Relaxed surfaces of Zn3MnS4 (P3m1)

Miller indices refer to the conventional cell with roughly a = 3.8 Å, c = 12.7 Å. A slab's termination, or an adsorbate's site, needn't be the most stable one. Unless it was free, the lattice is the bulk crystal's, which may come from another functional.

A (10-10) slab (8 Mn, 32 S and 24 Zn atoms), relaxed in r2SCAN+U with the first 32 atoms held:
64
Lattice="7.6702 0 0 3.8351 12.6891 0 0 0 25.3686" pbc="T T F"
Mn 3.817 3.244 10.472
Mn 7.652 3.244 10.472
S 3.832 5.686 10.469
S 7.667 5.686 10.469
Zn 3.834 9.573 10.468
Zn 7.669 9.573 10.468
S 3.834 11.913 10.465
S 7.669 11.913 10.465
S 1.909 2.326 11.575
S 5.744 2.326 11.575
Zn 5.75 6.468 11.578
Zn 9.585 6.468 11.578
S 5.752 8.807 11.578
S 9.587 8.807 11.578
Zn 5.752 12.679 11.574
Zn 9.587 12.679 11.574
Mn 1.936 3.246 13.797
Mn 5.771 3.246 13.797
S 1.921 5.688 13.794
S 5.756 5.688 13.794
Zn 5.754 9.575 13.793
Zn 9.589 9.575 13.793
S 5.754 11.915 13.791
S 9.589 11.915 13.791
S 3.844 2.328 14.901
S 7.679 2.328 14.901
Zn 3.838 6.471 14.903
Zn 7.673 6.471 14.903
S 3.836 8.809 14.903
S 7.671 8.809 14.903
Zn 3.836 12.681 14.9
Zn 7.671 12.681 14.9
S 1.919 5.819 7.04
S 5.754 5.819 7.04
S 5.752 12.013 7.063
S 9.587 12.013 7.063
Mn 1.927 3.551 7.49
Mn 5.762 3.551 7.49
Zn 5.753 9.902 7.683
Zn 9.589 9.902 7.683
S 3.837 2.352 8.182
S 7.672 2.352 8.182
Zn 3.836 6.395 8.184
Zn 7.671 6.395 8.184
Zn 3.835 12.645 8.188
Zn 7.67 12.645 8.188
S 3.836 8.796 8.257
S 7.671 8.796 8.257
S 3.832 5.647 17.119
S 7.667 5.647 17.119
S 3.831 11.929 17.125
S 7.666 11.929 17.125
Zn 3.833 9.531 17.176
Zn 7.668 9.531 17.176
Mn 3.828 3.142 17.252
Mn 7.663 3.142 17.252
Zn 1.913 0.351 17.731
Zn 5.748 0.351 17.731
Zn 5.75 6.782 17.676
Zn 9.585 6.782 17.676
S 5.75 8.893 18.295
S 9.585 8.893 18.295
S 1.909 2.418 18.48
S 5.744 2.418 18.48

A (11-20) slab (12 Mn, 48 S and 36 Zn atoms), relaxed in r2SCAN+U:
96
Lattice="6.6507 0 0 -0.0158 25.3781 0 0 0 23.8848" pbc="T T F"
S 3.196 10.393 6.862
S 3.188 23.082 6.862
S 5.602 0.791 7.081
S 3.256 3.897 7.082
S 5.611 7.003 7.068
S 5.594 13.48 7.081
S 3.248 16.586 7.082
S 5.603 19.692 7.068
Mn 5.196 9.301 7.424
Mn 5.188 21.99 7.424
Zn 5.201 2.924 7.639
Zn 3.674 6.026 7.636
Zn 3.64 12.475 7.57
Zn 5.193 15.613 7.639
Zn 3.666 18.715 7.636
Zn 3.632 25.164 7.57
Mn 2.221 9.539 8.882
Mn 2.213 22.228 8.882
Zn 6.645 0.056 9.001
Zn 2.221 3.158 9.005
Zn 0.004 6.298 9.002
S 6.611 10.389 9.011
Zn 6.637 12.745 9.001
Zn 2.213 15.848 9.005
Zn -0.004 18.987 9.002
S 6.603 23.078 9.011
S 2.223 0.8 9.078
S 0.006 3.936 9.102
S 2.228 7.079 9.083
S 2.215 13.489 9.078
S -0.002 16.625 9.102
S 2.22 19.768 9.083
S 3.302 10.393 10.909
S 3.294 23.082 10.909
Zn 3.329 0.047 11.015
S 5.552 0.812 10.969
Zn 5.549 3.164 11.031
S 3.327 3.936 10.959
Zn 3.33 6.286 11.022
S 5.552 7.064 10.965
Mn 5.556 9.514 11.02
Zn 3.321 12.737 11.015
S 5.544 13.501 10.969
Zn 5.541 15.853 11.031
S 3.319 16.625 10.959
Zn 3.322 18.975 11.022
S 5.544 19.753 10.965
Mn 5.548 22.203 11.02
Zn 0.003 0.047 12.87
S 2.226 0.812 12.916
Zn 2.223 3.164 12.854
S 0.002 3.936 12.926
Zn 0.004 6.286 12.863
S 2.227 7.064 12.92
Mn 2.231 9.514 12.865
Zn -0.005 12.737 12.87
S 2.218 13.501 12.916
Zn 2.215 15.853 12.854
S -0.006 16.625 12.926
Zn -0.004 18.975 12.863
S 2.219 19.753 12.92
Mn 2.223 22.203 12.865
S 6.627 10.393 12.976
S 6.619 23.082 12.976
S 5.549 0.8 14.807
S 3.331 3.936 14.782
S 5.553 7.079 14.802
S 5.541 13.489 14.807
S 3.323 16.625 14.782
S 5.545 19.768 14.802
Zn 3.32 0.056 14.883
Zn 5.546 3.158 14.88
Zn 3.329 6.298 14.883
S 3.286 10.389 14.874
Zn 3.312 12.745 14.883
Zn 5.538 15.848 14.88
Zn 3.322 18.987 14.883
S 3.278 23.078 14.874
Mn 5.547 9.539 15.003
Mn 5.539 22.228 15.003
Zn 1.875 2.924 16.246
Zn 0.348 6.026 16.249
Zn 1.867 15.613 16.246
Zn 0.34 18.715 16.249
Zn 0.315 12.475 16.315
Zn 0.307 25.164 16.315
Mn 1.871 9.301 16.461
Mn 1.863 21.99 16.461
S 2.277 0.791 16.804
S 6.581 3.897 16.802
S 2.286 7.003 16.817
S 2.269 13.48 16.804
S 6.574 16.586 16.802
S 2.278 19.692 16.817
S 6.521 10.393 17.022
S 6.513 23.082 17.022

A (11-21) slab (24 Mn, 96 S and 72 Zn atoms), relaxed in r2SCAN+U with the first 72 atoms held:
192
Lattice="13.256 0 0 -6.5907 25.7293 0 0 0 25.3218" pbc="T T F"
Zn -0.012 3.439 10.59
Zn 1.655 9.873 10.589
Zn 3.32 16.304 10.59
Zn 4.987 22.738 10.589
S 2.222 2.855 10.944
S 3.893 9.301 10.936
S 5.554 15.72 10.944
S 7.226 22.166 10.936
Mn 2.544 0.478 11.091
Mn 4.221 6.94 11.073
Mn 5.876 13.342 11.091
Mn 7.553 19.805 11.073
S 6.553 6.321 11.443
S 8.218 12.749 11.446
S -3.37 19.186 11.443
S -1.705 25.613 11.446
Zn 6.189 1.835 11.563
Zn 7.857 8.272 11.561
Zn -3.734 14.7 11.563
Zn -2.066 21.137 11.561
S 8.428 1.258 11.912
S 10.095 7.692 11.911
S -1.496 14.122 11.912
S 0.171 20.556 11.911
Zn 10.273 5.357 12.024
Zn -1.317 11.787 12.025
Zn 0.35 18.221 12.024
Zn 2.016 24.652 12.025
S -0.743 4.776 12.372
S 0.923 11.207 12.373
S 2.59 17.641 12.372
S 4.256 24.071 12.373
Zn 12.134 0.297 12.488
Zn 0.545 6.731 12.487
Zn 2.211 13.161 12.488
Zn 3.878 19.596 12.487
S 2.783 6.159 12.834
S 4.445 12.577 12.842
S 6.116 19.024 12.834
S -5.479 25.442 12.842
Mn 3.111 3.798 12.971
Mn 4.767 10.2 12.989
Mn 6.444 16.662 12.971
Mn -5.157 23.065 12.989
S 5.444 3.179 13.341
S 7.108 9.606 13.344
S 8.776 16.043 13.341
S -2.815 22.471 13.344
Zn 6.747 5.129 13.458
Zn 8.412 11.558 13.461
Zn -3.176 17.994 13.458
Zn -1.511 24.422 13.461
S 8.985 4.549 13.809
S -2.605 10.98 13.81
S -0.938 17.414 13.809
S 0.727 23.844 13.81
Zn 9.164 2.214 13.922
Zn 10.83 8.645 13.923
Zn -0.759 15.079 13.922
Zn 0.906 21.51 13.923
S 11.404 1.634 14.27
S -0.187 8.064 14.271
S 1.48 14.498 14.27
S 3.146 20.929 14.271
Zn -0.565 3.589 14.385
Zn 1.101 10.019 14.386
Zn 2.768 16.453 14.385
Zn 4.434 22.884 14.386
S 1.674 3.016 14.731
S 3.335 9.435 14.74
S 5.006 15.881 14.731
S 6.668 22.299 14.74
S 3 2.814 6.826
S 4.658 9.216 6.807
S 6.332 15.678 6.826
S -5.266 22.081 6.807
Mn 3.321 0.679 7.434
Mn 4.966 7.061 7.412
Mn 6.653 13.544 7.434
Mn -4.957 19.926 7.412
S 7.133 6.031 7.583
S 8.801 12.475 7.581
S -2.791 18.896 7.583
S -1.122 25.34 7.581
S 8.984 1.186 8.067
S 10.644 7.616 8.067
S -0.939 14.051 8.067
S 0.72 20.481 8.067
Zn 6.734 1.316 8.265
Zn 8.391 7.746 8.261
Zn -3.19 14.181 8.265
Zn -1.533 20.61 8.261
S -0.206 4.562 8.575
S 1.461 10.995 8.574
S 3.127 17.426 8.575
S 4.793 23.86 8.574
Zn 11.037 5.522 8.747
Zn -0.552 11.955 8.748
Zn 1.113 18.387 8.747
Zn 2.78 24.82 8.748
Mn 3.543 3.528 8.92
Mn 5.222 9.992 8.89
Mn 6.876 16.392 8.92
Mn -4.701 22.857 8.89
S 3.403 5.994 8.999
S 5.069 12.44 8.996
S 6.736 18.859 8.999
S -4.854 25.304 8.996
Zn 1.171 6.234 9.138
Zn 2.835 12.667 9.14
Zn 4.503 19.098 9.138
Zn 6.167 25.531 9.14
S 5.93 3.016 9.598
Zn 7.23 4.958 9.579
S 7.597 9.452 9.594
Zn 8.897 11.394 9.575
S -3.993 15.88 9.598
Zn -2.693 17.822 9.579
S -2.326 22.316 9.594
Zn -1.026 24.259 9.575
Zn 9.695 2.074 10.047
Zn -1.895 8.506 10.043
Zn -0.228 14.939 10.047
Zn 1.438 21.37 10.043
S 9.5 4.402 10.064
S -2.089 10.835 10.062
S -0.423 17.267 10.064
S 1.244 23.7 10.062
S 11.942 1.485 10.507
S 0.353 7.919 10.504
S 2.018 14.35 10.507
S 3.685 20.783 10.504
Mn 1.896 0.627 14.949
Mn 5.229 13.492 14.949
Mn 3.558 7.031 14.959
Mn 6.891 19.896 14.959
S 4.29 0.034 15.248
S 7.623 12.899 15.248
S 5.958 6.463 15.251
S -3.966 19.328 15.251
Zn 5.527 2.033 15.366
Zn 7.194 8.462 15.371
Zn 8.859 14.898 15.366
Zn -2.73 21.327 15.371
S 7.801 1.387 15.667
S 9.468 7.819 15.67
S -2.122 14.251 15.667
S -0.456 20.683 15.67
Zn 9.623 5.512 15.8
Zn -1.963 11.946 15.799
Zn -0.3 18.377 15.8
Zn 1.37 24.81 15.799
S -1.275 5.051 16.105
S 0.395 11.485 16.104
S 2.058 17.916 16.105
S 3.727 24.349 16.104
Zn 11.782 0.52 16.322
Zn 0.19 6.949 16.324
Zn 1.858 13.384 16.322
Zn 3.522 19.814 16.324
Mn 2.869 4.202 16.44
Mn 4.556 10.658 16.402
Mn 6.202 17.066 16.44
Mn -5.367 23.522 16.402
Zn 6.386 4.866 16.821
Zn 8.055 11.304 16.819
Zn -3.537 17.731 16.821
Zn -1.868 24.169 16.819
S 0.652 0.008 16.917
S 2.31 6.423 16.929
S 3.985 12.873 16.917
S 5.643 19.288 16.929
S 4.892 3.249 17.234
S 6.558 9.69 17.231
S 8.224 16.114 17.234
S -3.366 22.554 17.231
Zn 8.832 2.505 17.311
Zn 10.5 8.941 17.31
Zn -1.091 15.37 17.311
Zn 0.577 21.805 17.31
Zn 11.554 3.495 17.52
Zn -0.031 9.93 17.521
Zn 1.631 16.36 17.52
Zn 3.302 22.795 17.521
S 8.492 4.704 17.669
S 10.16 11.139 17.668
S -1.432 17.568 17.669
S 0.237 24.004 17.668
S 10.765 1.635 18.206
S -0.824 8.071 18.206
S 0.842 14.5 18.206
S 2.509 20.935 18.206
